Relaxed structures from a DFT study of C on As's site at the antiphase boundary on (110) in InAs (F-43m)

They can include metastable forms and reference structures, such as a clean host or a free molecule. Learned potentials proposed many of the starting structures, and made any amorphous part.

A guest at one site (As63CIn64, charge -1), relaxed in r2SCAN:
128
Lattice="8.6396 -6.1091 0 8.6396 6.1091 0 0 0 34.6394" pbc="T T T"
In 6.468 -2.803 1.148
As 8.632 -1.269 1.059
As 12.967 -1.269 1.059
As 4.323 -1.25 1.056
In 6.492 3.306 1.148
In 10.8 3.331 1.128
As 8.637 4.859 1.056
In 10.8 -2.787 1.192
In 8.649 -5.823 3.22
In 8.656 0.238 3.24
In 12.944 0.238 3.24
In 4.311 0.286 3.22
As 6.457 -4.313 3.32
As 6.504 1.796 3.32
As 10.8 1.795 3.281
As 10.8 -4.291 3.374
As 8.712 -1.319 5.371
As 12.888 -1.319 5.371
As 4.297 -1.166 5.411
In 10.8 3.391 5.416
As 8.663 4.943 5.411
In 6.463 -2.698 5.47
In 6.497 3.411 5.47
In 10.8 -3.002 5.772
As 6.58 -4.405 7.536
As 6.38 1.704 7.536
As 10.8 1.708 7.523
In 8.995 -5.711 7.586
C 10.8 -4.35 7.585
In 8.587 0.162 7.557
In 13.014 0.162 7.557
In 3.966 0.398 7.586
As 10.8 -3.376 9.351
In 4.276 -1.581 9.55
In 8.684 4.528 9.55
In 8.68 -1.715 9.586
In 12.92 -1.715 9.586
As 6.442 -3.186 9.656
As 6.518 2.923 9.656
As 10.8 2.878 9.679
In 2.161 1.256 11.651
In 6.506 1.234 11.76
In 10.8 1.22 11.79
In 15.095 1.234 11.76
As 4.327 -0.269 11.863
As 8.656 -0.322 11.856
As 12.944 -0.322 11.856
As 8.634 5.84 11.863
As 10.8 -3.35 13.891
As 6.471 -3.337 13.949
As 6.49 2.772 13.949
In 4.325 -1.787 14.017
In 8.644 -1.817 14.021
In 12.956 -1.817 14.021
As 10.8 2.789 13.951
In 8.636 4.322 14.017
In 2.161 1.254 16.078
In 6.486 1.25 16.114
In 10.8 1.255 16.11
In 15.115 1.25 16.114
As 4.321 -0.276 16.194
As 8.644 -0.286 16.189
As 12.957 -0.286 16.189
As 8.64 5.833 16.194
As 6.479 -3.338 18.296
As 10.8 -3.344 18.276
As 6.482 2.771 18.296
As 10.8 2.77 18.296
In 4.319 -1.804 18.357
In 8.643 -1.808 18.355
In 12.958 -1.808 18.355
In 8.642 4.306 18.357
In 2.161 1.245 20.439
In 6.482 1.243 20.449
In 15.119 1.243 20.449
As 4.32 -0.287 20.541
As 8.641 -0.291 20.539
As 12.96 -0.291 20.539
In 10.8 1.242 20.45
As 8.64 5.822 20.541
As 6.479 -3.366 22.625
As 10.8 -3.367 22.62
As 6.481 2.743 22.625
As 10.8 2.743 22.625
In 4.32 -1.84 22.703
In 8.64 -1.842 22.703
In 12.96 -1.842 22.703
In 8.641 4.269 22.703
As 4.32 -0.203 24.852
As 8.641 -0.206 24.853
As 12.96 -0.206 24.853
In 2.16 1.383 24.897
In 6.482 1.381 24.898
In 10.8 1.38 24.898
In 15.119 1.381 24.898
As 8.64 5.906 24.852
In 6.479 -2.92 26.996
In 10.8 -2.921 27
As 4.32 -1.333 27.037
As 8.64 -1.336 27.038
As 12.96 -1.336 27.038
In 6.482 3.189 26.996
In 10.8 3.191 26.994
As 8.641 4.776 27.037
In 8.641 -5.806 29.19
In 4.32 0.304 29.19
In 8.64 0.3 29.191
In 12.96 0.3 29.191
As 6.479 -4.283 29.267
As 10.8 -4.28 29.275
As 6.481 1.827 29.267
As 10.8 1.826 29.264
As 4.318 -1.248 31.35
As 8.642 4.861 31.35
In 6.478 -2.78 31.444
As 8.641 -1.253 31.35
As 12.959 -1.253 31.35
In 6.483 3.329 31.444
In 10.8 3.325 31.441
In 10.8 -2.786 31.461
In 8.643 -5.837 33.534
In 4.317 0.273 33.534
In 8.639 0.261 33.538
In 12.961 0.261 33.538
As 6.477 -4.31 33.594
As 10.8 -4.3 33.626
As 6.483 1.799 33.594
As 10.8 1.797 33.592

A guest at one site (As63CIn64, charge -1), relaxed in r2SCAN:
128
Lattice="8.6396 -6.1091 0 8.6396 6.1091 0 0 0 34.6394" pbc="T T T"
As 8.64 4.854 1.042
In 6.491 -2.759 1.137
In 10.789 -2.759 1.137
As 4.299 -1.247 1.086
As 8.64 -1.219 1.145
As 12.982 -1.247 1.085
In 6.495 3.304 1.151
In 10.785 3.305 1.151
In 8.64 -5.802 3.18
In 4.297 0.341 3.232
In 12.984 0.341 3.232
As 6.514 -4.237 3.325
As 10.766 -4.238 3.325
As 6.534 1.746 3.297
As 10.746 1.746 3.297
In 8.64 0.071 3.518
As 4.406 -1.253 5.314
As 12.874 -1.253 5.314
C 8.64 -1.219 5.322
As 8.64 4.868 5.317
In 6.809 -2.49 5.375
In 10.471 -2.491 5.375
In 6.434 3.368 5.395
In 10.847 3.368 5.395
In 8.641 -0.051 7.228
In 8.64 -5.911 7.543
As 6.516 -4.288 7.45
As 10.765 -4.288 7.451
In 4.27 0.21 7.506
In 13.01 0.21 7.505
As 6.512 1.664 7.472
As 10.769 1.665 7.473
In 8.64 -1.625 9.538
In 4.288 -1.657 9.573
In 12.993 -1.657 9.573
As 6.5 2.831 9.637
As 10.781 2.831 9.637
In 8.64 4.438 9.589
As 6.477 -3.215 9.66
As 10.804 -3.215 9.66
As 8.64 -0.302 11.847
In 2.164 1.228 11.774
In 6.476 1.211 11.78
In 10.804 1.211 11.78
In 15.117 1.228 11.774
As 4.312 -0.312 11.871
As 12.969 -0.312 11.871
As 8.64 5.81 11.869
As 6.479 -3.343 13.958
As 10.801 -3.343 13.958
In 4.319 -1.812 14.034
In 8.64 -1.812 14.011
In 12.962 -1.812 14.034
As 6.481 2.764 13.956
As 10.8 2.763 13.956
In 8.64 4.3 14.027
In 2.159 1.244 16.126
In 6.482 1.243 16.124
In 10.799 1.243 16.124
In 15.121 1.244 16.126
As 4.32 -0.288 16.203
As 8.64 -0.292 16.189
As 12.961 -0.288 16.203
As 8.64 5.818 16.202
As 6.481 -3.345 18.306
As 10.8 -3.345 18.306
As 6.481 2.763 18.306
As 10.8 2.763 18.306
In 4.32 -1.812 18.369
In 8.64 -1.811 18.362
In 12.961 -1.812 18.369
In 8.64 4.297 18.37
As 8.64 -0.295 20.548
In 2.16 1.239 20.463
In 6.48 1.237 20.463
In 10.8 1.237 20.463
In 15.121 1.239 20.463
As 4.32 -0.294 20.552
As 12.961 -0.294 20.552
As 8.64 5.815 20.551
As 6.48 -3.368 22.636
As 10.8 -3.368 22.636
As 6.481 2.739 22.636
As 10.8 2.739 22.636
In 4.32 -1.844 22.717
In 8.64 -1.843 22.717
In 12.961 -1.844 22.717
In 8.64 4.264 22.716
As 4.32 -0.205 24.863
As 8.64 -0.205 24.868
As 12.961 -0.205 24.863
In 2.16 1.381 24.911
In 6.48 1.38 24.912
In 10.801 1.38 24.913
In 15.12 1.381 24.911
As 8.64 5.904 24.862
In 6.481 -2.917 27.007
In 10.8 -2.917 27.007
As 4.32 -1.334 27.049
As 12.961 -1.334 27.049
In 6.481 3.19 27.008
In 10.8 3.19 27.008
As 8.64 4.775 27.046
As 8.64 -1.333 27.055
In 8.64 -5.806 29.2
In 4.318 0.306 29.203
In 8.64 0.3 29.219
In 12.963 0.306 29.203
As 6.483 -4.278 29.276
As 10.798 -4.278 29.276
As 6.481 1.826 29.276
As 10.8 1.826 29.276
As 4.317 -1.248 31.358
As 8.64 -1.237 31.391
As 12.963 -1.248 31.358
As 8.64 4.86 31.357
In 6.482 -2.772 31.451
In 10.798 -2.772 31.451
In 6.48 3.327 31.455
In 10.8 3.326 31.455
In 8.64 -5.824 33.535
As 6.477 -4.295 33.6
As 10.803 -4.295 33.601
In 4.308 0.26 33.554
In 8.64 0.274 33.599
In 12.972 0.26 33.554
As 6.472 1.795 33.602
As 10.808 1.795 33.602

A guest at one site (As63CIn64, charge -1), relaxed in r2SCAN:
128
Lattice="8.6396 -6.1091 0 8.6396 6.1091 0 0 0 34.6394" pbc="T T T"
As 8.695 -1.303 1.059
As 12.906 -1.303 1.059
As 4.289 -1.161 1.104
In 10.8 3.378 1.104
As 8.672 4.948 1.105
In 6.453 -2.704 1.151
In 6.508 3.405 1.151
In 10.8 -2.964 1.402
In 8.969 -5.557 3.168
As 6.561 -4.316 3.244
C 10.8 -4.275 3.217
In 8.597 0.292 3.159
In 13.003 0.292 3.159
In 3.991 0.552 3.168
As 6.399 1.793 3.244
As 10.8 1.803 3.241
In 10.8 -2.961 5.027
As 4.286 -1.151 5.224
As 8.675 4.959 5.224
In 6.455 -2.677 5.318
As 8.7 -1.29 5.261
As 12.9 -1.29 5.261
In 6.505 3.432 5.318
In 10.8 3.401 5.367
As 10.8 -4.384 7.42
In 8.644 -5.953 7.511
As 6.464 -4.376 7.455
In 8.652 0.126 7.497
In 12.947 0.126 7.497
In 4.316 0.156 7.511
As 6.496 1.734 7.455
As 10.8 1.726 7.49
As 10.8 -3.255 9.611
In 4.33 -1.664 9.6
In 8.632 -1.681 9.593
In 12.968 -1.681 9.593
In 8.63 4.445 9.6
As 6.472 -3.269 9.653
As 6.489 2.84 9.653
As 10.8 2.865 9.666
In 2.16 1.218 11.762
In 6.484 1.205 11.791
In 10.8 1.208 11.788
In 15.116 1.205 11.791
As 4.318 -0.311 11.884
As 8.642 -0.322 11.879
As 12.958 -0.322 11.879
As 8.642 5.798 11.884
As 6.478 -3.352 13.965
As 10.8 -3.356 13.955
In 4.318 -1.819 14.045
In 8.642 -1.822 14.044
In 12.959 -1.822 14.044
As 6.482 2.757 13.965
As 10.8 2.754 13.968
In 8.642 4.29 14.045
In 2.161 1.238 16.132
In 6.481 1.238 16.137
In 10.8 1.236 16.139
In 15.119 1.238 16.137
As 4.321 -0.295 16.212
As 8.64 -0.297 16.212
As 12.96 -0.297 16.212
As 8.64 5.814 16.212
As 6.48 -3.35 18.316
As 10.8 -3.352 18.314
As 6.481 2.759 18.316
As 10.8 2.759 18.316
In 4.32 -1.816 18.383
In 8.64 -1.818 18.383
In 12.96 -1.818 18.383
In 8.641 4.293 18.383
In 2.161 1.236 20.478
In 6.481 1.235 20.477
In 10.8 1.235 20.477
In 15.119 1.235 20.477
As 4.321 -0.296 20.562
As 8.641 -0.298 20.562
As 12.96 -0.298 20.562
As 8.64 5.813 20.562
As 6.48 -3.37 22.647
As 6.481 2.739 22.647
As 10.8 2.739 22.646
As 10.8 -3.371 22.651
In 4.32 -1.844 22.731
In 8.64 -1.846 22.731
In 12.96 -1.846 22.731
In 8.641 4.265 22.731
As 4.321 -0.202 24.873
As 8.641 -0.205 24.874
As 12.96 -0.205 24.874
In 2.161 1.384 24.934
In 6.482 1.382 24.927
In 10.8 1.381 24.925
In 15.119 1.382 24.927
As 8.641 5.907 24.873
In 6.478 -2.913 27.022
In 10.801 -2.919 27.039
In 6.483 3.196 27.022
In 10.801 3.194 27.02
As 4.319 -1.328 27.059
As 8.641 -1.333 27.06
As 12.96 -1.333 27.06
As 8.642 4.782 27.059
In 8.642 -5.795 29.213
In 4.319 0.314 29.213
In 8.641 0.305 29.216
In 12.96 0.305 29.216
As 6.478 -4.276 29.287
As 10.801 -4.269 29.315
As 6.483 1.833 29.287
As 10.801 1.832 29.286
As 4.324 -1.231 31.368
As 8.634 -1.25 31.369
As 12.967 -1.25 31.369
As 8.637 4.878 31.368
In 6.47 -2.782 31.472
In 10.801 -2.766 31.509
In 6.492 3.328 31.472
In 10.801 3.351 31.456
In 8.649 -5.808 33.551
As 6.459 -4.291 33.632
In 4.313 0.301 33.551
In 8.653 0.262 33.561
In 12.947 0.262 33.561
As 6.502 1.818 33.632
As 10.8 1.813 33.595
As 10.8 -4.272 33.674

A guest at one site (As63CIn64, charge -1), relaxed in r2SCAN:
128
Lattice="8.6396 -6.1091 0 8.6396 6.1091 0 0 0 34.6394" pbc="T T T"
As 4.403 -1.259 1.01
As 12.878 -1.259 1.009
C 8.64 -1.222 1.022
As 8.64 4.86 1.006
In 6.809 -2.506 1.065
In 10.471 -2.506 1.065
In 6.436 3.348 1.076
In 10.845 3.348 1.076
In 8.64 0.085 2.827
In 8.64 -5.782 3.128
As 6.512 -4.213 3.148
As 10.768 -4.213 3.148
In 4.293 0.358 3.084
In 12.988 0.358 3.084
As 6.538 1.752 3.189
As 10.743 1.751 3.189
As 4.296 -1.214 5.236
As 8.64 -1.193 5.192
As 12.985 -1.214 5.236
In 6.488 -2.719 5.331
In 10.793 -2.719 5.331
In 6.495 3.346 5.316
In 10.786 3.346 5.316
As 8.64 4.889 5.272
In 8.64 -5.95 7.523
As 6.477 -4.371 7.484
As 10.803 -4.37 7.484
In 4.307 0.134 7.506
In 8.64 0.144 7.47
In 12.972 0.134 7.506
As 6.473 1.717 7.481
As 10.807 1.717 7.481
In 4.317 -1.67 9.609
In 8.641 -1.663 9.582
In 12.964 -1.67 9.609
In 8.641 4.438 9.606
As 6.481 -3.249 9.67
As 10.8 -3.25 9.671
As 6.481 2.849 9.664
As 10.8 2.849 9.664
In 2.159 1.211 11.803
In 6.481 1.209 11.801
In 10.8 1.209 11.801
In 15.122 1.211 11.803
As 4.319 -0.314 11.892
As 8.64 -0.316 11.877
As 12.962 -0.314 11.892
As 8.64 5.793 11.892
As 6.481 -3.351 13.977
As 10.8 -3.351 13.977
In 8.641 -1.817 14.048
As 6.481 2.756 13.976
As 10.8 2.756 13.976
In 4.32 -1.819 14.056
In 12.961 -1.819 14.056
In 8.641 4.289 14.058
In 6.481 1.237 16.15
In 10.8 1.237 16.15
As 4.32 -0.296 16.222
As 8.64 -0.297 16.218
As 12.961 -0.296 16.222
In 2.16 1.238 16.15
In 15.121 1.238 16.15
As 8.64 5.813 16.222
As 6.48 -3.35 18.326
As 10.8 -3.35 18.326
As 6.481 2.757 18.326
As 10.8 2.757 18.326
In 4.32 -1.817 18.395
In 8.64 -1.816 18.394
In 12.961 -1.817 18.395
In 8.64 4.291 18.395
In 2.16 1.235 20.488
In 6.48 1.233 20.489
In 10.8 1.233 20.488
In 15.121 1.235 20.488
As 4.319 -0.299 20.572
As 8.64 -0.299 20.574
As 12.961 -0.299 20.571
As 8.64 5.811 20.571
As 6.481 -3.37 22.655
As 10.8 -3.37 22.655
In 4.319 -1.847 22.743
In 12.961 -1.847 22.743
As 6.48 2.736 22.657
As 10.8 2.736 22.657
In 8.64 4.261 22.741
In 8.64 -1.844 22.751
As 4.318 -0.203 24.882
As 8.64 -0.206 24.898
As 12.962 -0.203 24.882
In 2.158 1.382 24.936
In 6.48 1.38 24.94
In 10.8 1.38 24.94
In 15.122 1.382 24.936
As 8.64 5.902 24.88
In 6.482 -2.911 27.028
In 10.797 -2.911 27.028
In 6.481 3.192 27.035
In 10.799 3.192 27.035
As 4.318 -1.333 27.066
As 8.64 -1.327 27.091
As 12.962 -1.333 27.066
As 8.64 4.779 27.067
In 8.64 -5.787 29.217
In 4.308 0.296 29.233
In 12.972 0.296 29.233
As 6.477 -4.267 29.292
As 10.803 -4.267 29.292
In 8.64 0.307 29.276
As 6.472 1.82 29.294
As 10.808 1.82 29.294
As 4.296 -1.238 31.397
As 12.984 -1.238 31.397
As 8.64 4.864 31.356
In 6.488 -2.749 31.463
In 10.792 -2.748 31.463
As 8.64 -1.213 31.455
In 6.496 3.313 31.478
In 10.783 3.313 31.478
In 8.64 -5.79 33.508
As 6.513 -4.224 33.638
As 10.766 -4.223 33.638
In 4.293 0.347 33.56
In 12.986 0.347 33.56
As 6.534 1.751 33.607
As 10.745 1.751 33.607
In 8.64 0.072 33.844
